Relaxed point defects in AlSbO4 (P-421m)

Each is one defect in a periodic cell, named by the atoms that it adds and removes. Nearby atoms may have rearranged, and its site needn't be the most stable one. Unless it was free, the lattice is the bulk crystal's, which may come from another functional.

Sb in place of one O atom (Al16O63Sb17, charge +4, atomic moments summing to 0.8 μB), loosely relaxed in r2SCAN:
96
Lattice="0 9.0767 -5.9565 9.0767 0 -5.9565 -9.0767 0 -5.9565" pbc="T T T"
O -0.915 7.641 -15.699
Sb -2.315 9.026 -15.688
O -1.399 5.393 -14.108
Sb -0.075 6.875 -14.107
O -3.178 8.235 -14.107
O 1.334 8.263 -14.119
O -0.806 3.251 -12.566
Al -2.321 4.6 -12.594
O -3.637 5.921 -12.599
O 0.831 6.004 -12.589
O -5.488 7.698 -12.603
O -0.963 7.722 -12.614
O 3.573 7.736 -12.611
Al -6.828 9.037 -12.612
Al 6.728 9.014 -12.625
Al -2.272 9.065 -12.606
Sb 1.544 4.208 -12.363
O -1.453 0.808 -11.238
Al -0.25 2.051 -11.186
O -3.188 3.632 -11.202
O -5.881 5.432 -11.201
O 3.351 5.398 -11.245
O -1.367 5.454 -11.185
Al -4.556 6.81 -11.211
Al -0.082 6.903 -11.161
Al 4.487 6.985 -11.154
O -7.79 8.205 -11.22
O -3.224 8.175 -11.206
O 1.311 8.19 -11.213
O 5.836 8.179 -11.202
Sb 2.207 0 -9.751
O 0.86 1.487 -9.776
Sb -2.29 9.06 -9.764
O -3.651 1.407 -9.734
O -5.407 3.095 -9.662
O -0.896 3.113 -9.721
O 3.706 3.083 -9.716
Sb -6.766 4.553 -9.743
Sb -2.317 4.557 -9.738
Sb 6.767 4.565 -9.724
O -3.703 5.978 -9.676
O 0.881 6.02 -9.699
O 5.395 5.992 -9.692
O -5.495 7.641 -9.729
O -0.909 7.665 -9.667
O 3.608 7.653 -9.667
Sb 2.214 9.074 -9.748
Sb 2.279 4.533 -9.633
O -8.16 5.993 -9.644
O -7.811 3.652 -8.294
O -5.979 0.84 -8.153
O -1.409 0.841 -8.194
O 3.104 0.847 -8.185
Sb -4.519 2.135 -8.161
O -1.377 5.35 -8.174
Sb -4.608 6.913 -8.159
O -3.188 8.239 -8.173
Sb 0.004 2.245 -8.125
Sb 4.521 2.257 -8.095
O 1.37 3.667 -8.068
O 5.943 3.681 -8.145
O 3.143 5.373 -8.112
Sb -0.001 6.818 -8.099
Sb 4.514 6.81 -8.09
O 1.344 8.273 -8.137
O -3.273 3.751 -8.039
O -5.821 5.27 -8.033
Al 2.226 0.035 -6.652
O 0.896 1.36 -6.654
Al -1.996 4.524 -6.663
O -3.623 5.985 -6.675
O -0.976 7.659 -6.652
O -3.624 1.336 -6.645
O 5.422 1.351 -6.647
O -8.182 1.468 -6.627
O -5.472 3.04 -6.624
O -0.913 3.114 -6.647
O 3.61 3.162 -6.64
Al 2.245 4.512 -6.607
O 0.9 5.9 -6.64
Al -4.622 4.563 -6.448
O -3.309 3.764 -5.368
O -5.928 0.854 -5.258
O -1.37 0.883 -5.254
Al 4.505 2.262 -5.258
Al 0.01 6.804 -5.252
O 3.157 0.895 -5.228
Al -4.556 2.048 -5.195
Al 0.001 2.249 -5.248
O 1.344 3.639 -5.201
O -1.328 5.408 -5.217
O -0.987 3.078 -3.769
O -3.65 1.414 -3.733
O 0.807 1.397 -3.746
O -1.466 0.813 -2.169
Sb -0.121 2.185 -2.209

Sb in place of one Al atom (Al15O64Sb17, charge +2), loosely relaxed in r2SCAN:
96
Lattice="0 9.0767 -5.9565 9.0767 0 -5.9565 -9.0767 0 -5.9565" pbc="T T T"
O -0.868 7.681 -15.66
Sb -2.313 9.034 -15.668
Sb 2.313 9.032 -15.701
O -1.414 5.396 -14.122
Sb 0.001 6.805 -14.073
O -3.138 8.21 -14.088
O 1.411 8.22 -14.125
O -0.916 3.185 -12.683
Al -2.322 4.59 -12.626
Al 2.305 4.576 -12.649
O -3.638 5.906 -12.601
O 0.911 5.887 -12.616
O -5.441 7.709 -12.601
O -0.905 7.71 -12.613
O 3.632 7.713 -12.611
Al -6.756 9.025 -12.626
Al 6.77 9.041 -12.649
Al 2.279 9.067 -12.613
O -1.386 0.885 -11.215
Sb -0.002 2.27 -11.209
O -3.144 3.613 -11.213
O 1.383 3.654 -11.213
O -5.899 5.447 -11.216
O -1.344 5.413 -11.213
O 3.174 5.444 -11.212
Al -4.54 6.807 -11.208
Al 0.009 6.812 -11.211
Al 4.537 6.808 -11.207
O -7.733 8.203 -11.214
O -3.179 8.167 -11.216
O 1.372 8.157 -11.213
O 5.901 8.171 -11.212
Sb -6.807 4.54 -9.765
Sb 6.792 4.553 -9.759
Sb -2.272 9.075 -9.764
Sb 2.283 9.063 -9.759
O -3.667 1.403 -9.703
O 0.87 1.397 -9.66
O -5.392 3.13 -9.707
O -0.875 3.141 -9.659
O 3.666 3.137 -9.703
Sb -2.315 4.584 -9.744
Sb 2.311 4.582 -9.712
O 0.866 5.937 -9.703
O -8.217 5.956 -9.707
O -3.695 5.964 -9.708
O 5.388 5.957 -9.696
O -5.384 7.652 -9.708
O -0.862 7.661 -9.707
O 3.686 7.659 -9.696
O -5.951 0.857 -8.166
O -1.406 0.865 -8.174
O 3.125 0.859 -8.169
O -7.678 3.671 -8.173
O -3.129 3.682 -8.169
O 1.403 3.674 -8.175
O 5.949 3.683 -8.166
O -5.947 5.4 -8.178
O -1.412 5.396 -8.169
O -3.133 8.215 -8.178
O 1.411 8.221 -8.165
Sb -4.542 2.272 -8.116
Sb 4.541 2.267 -8.116
O 3.135 5.406 -8.131
Sb -4.539 6.807 -8.107
Sb -0.003 6.812 -8.116
Sb 4.537 6.807 -8.107
Sb -0.001 2.269 -8.045
O -8.163 1.355 -6.727
O -3.637 1.366 -6.657
O 5.458 1.357 -6.659
O -5.46 3.182 -6.659
O 3.635 3.173 -6.657
Al -2.281 4.549 -6.657
O -3.634 5.903 -6.654
O 0.903 5.905 -6.656
O -0.914 7.729 -6.659
Al -2.268 0.003 -6.649
O 0.915 1.353 -6.635
O -0.918 3.186 -6.636
Al 2.266 4.536 -6.649
O -5.934 0.926 -5.257
O -1.36 0.91 -5.259
O 3.188 0.896 -5.257
Al -4.535 2.28 -5.255
Al -0.001 2.269 -5.257
Al 4.533 2.259 -5.255
O -3.19 3.642 -5.257
O 1.359 3.628 -5.259
O -1.374 5.458 -5.256
Al -0.011 6.804 -5.255
O -3.687 1.408 -3.751
O 0.87 1.399 -3.787
O -0.872 3.14 -3.788
Sb -0.001 2.27 -2.282
O -1.401 0.87 -2.217
